Relaxed structures: P21/m TaS3(10-1) on P42/mnm TaO2(110)

2 cells of TaS3(10-1) on 5 of TaO2(110), with [010] along [1-10]; the film is strained by +4.5% and −4.5% in the plane and −0.3% along its normal. The learned potential PET-MAD placed the film on the substrate, for up to three pairs of terminations. DFT then relaxed up to 6 Å on each side of the interface, with the rest of the substrate held and the rest of the film rigid, and the same atoms of each slab alone.

The strained slab of P21/m TaS3(10-1) alone (72 S and 24 Ta atoms), relaxed in r2SCAN+rVV10:
96
Lattice="0 6.9976 0 -14.267 0 0 0 0 30.24" pbc="T T F"
S -9.789 2.791 6.969
S -9.789 6.29 6.969
S -0.742 1.047 7.739
S -0.742 4.546 7.739
S -12.33 1.044 7.813
S -2.989 1.049 7.76
S -12.33 4.543 7.813
S -2.989 4.547 7.76
S -5.431 1.049 8.018
S -5.431 4.548 8.019
S -8.223 2.791 8.341
S -8.223 6.29 8.341
Ta -9.987 1.041 8.807
Ta -9.986 4.541 8.807
Ta -13.704 2.795 9.07
Ta -13.704 6.294 9.07
Ta -4.146 2.798 9.221
Ta -4.146 6.297 9.221
S -11.211 2.792 10.14
S -11.211 6.291 10.141
S -1.782 2.799 10.207
S -1.782 6.298 10.207
S -6.403 2.797 10.451
S -6.403 6.296 10.451
S -13.7 1.046 10.868
S -13.7 4.545 10.868
S -4.058 1.05 11.099
S -4.058 4.549 11.1
S -8.876 1.038 11.163
S -8.876 4.537 11.163
Ta -1.702 1.05 12.078
Ta -1.702 4.548 12.078
Ta -6.382 1.049 12.266
Ta -6.382 4.548 12.266
Ta -10.113 2.785 12.491
Ta -10.113 6.284 12.491
S -11.869 1.04 12.933
S -11.869 4.539 12.933
S -0.399 2.795 13.261
S -0.399 6.294 13.261
S -7.772 2.785 13.5
S -2.831 2.806 13.539
S -7.772 6.284 13.5
S -2.831 6.304 13.539
S -5.084 2.802 13.6
S -5.084 6.301 13.6
S -10.316 1.027 14.311
S -10.316 4.526 14.311
S -12.924 2.802 15.932
S -12.924 6.301 15.932
S -3.88 1.029 16.648
S -3.88 4.528 16.648
S -6.15 1.04 16.707
S -1.19 1.046 16.743
S -6.15 4.538 16.707
S -1.19 4.544 16.743
S -8.543 1.035 16.97
S -8.543 4.534 16.97
S -11.363 2.786 17.304
S -11.363 6.285 17.304
Ta -13.117 1.04 17.752
Ta -13.117 4.539 17.752
Ta -2.582 2.791 17.972
Ta -2.582 6.289 17.972
Ta -7.26 2.79 18.176
Ta -7.26 6.289 18.176
S -4.897 2.788 19.141
S -0.077 2.787 19.074
S -4.897 6.287 19.141
S -0.077 6.286 19.074
S -9.533 2.789 19.37
S -9.533 6.288 19.37
S -2.552 1.04 19.783
S -2.552 4.539 19.783
S -7.186 1.039 20.031
S -7.186 4.538 20.031
S -12.01 1.034 20.106
S -12.01 4.532 20.106
Ta -4.816 1.041 21.021
Ta -4.816 4.54 21.021
Ta -9.507 1.041 21.168
Ta -9.507 4.54 21.168
Ta -13.236 2.786 21.429
Ta -13.236 6.284 21.429
S -0.726 1.037 21.895
S -0.726 4.535 21.895
S -3.505 2.787 22.184
S -3.505 6.286 22.184
S -10.885 2.787 22.408
S -10.885 6.286 22.408
S -8.208 2.789 22.511
S -6.008 2.792 22.461
S -8.208 6.288 22.511
S -6.008 6.29 22.461
S -13.425 1.038 23.259
S -13.425 4.537 23.259
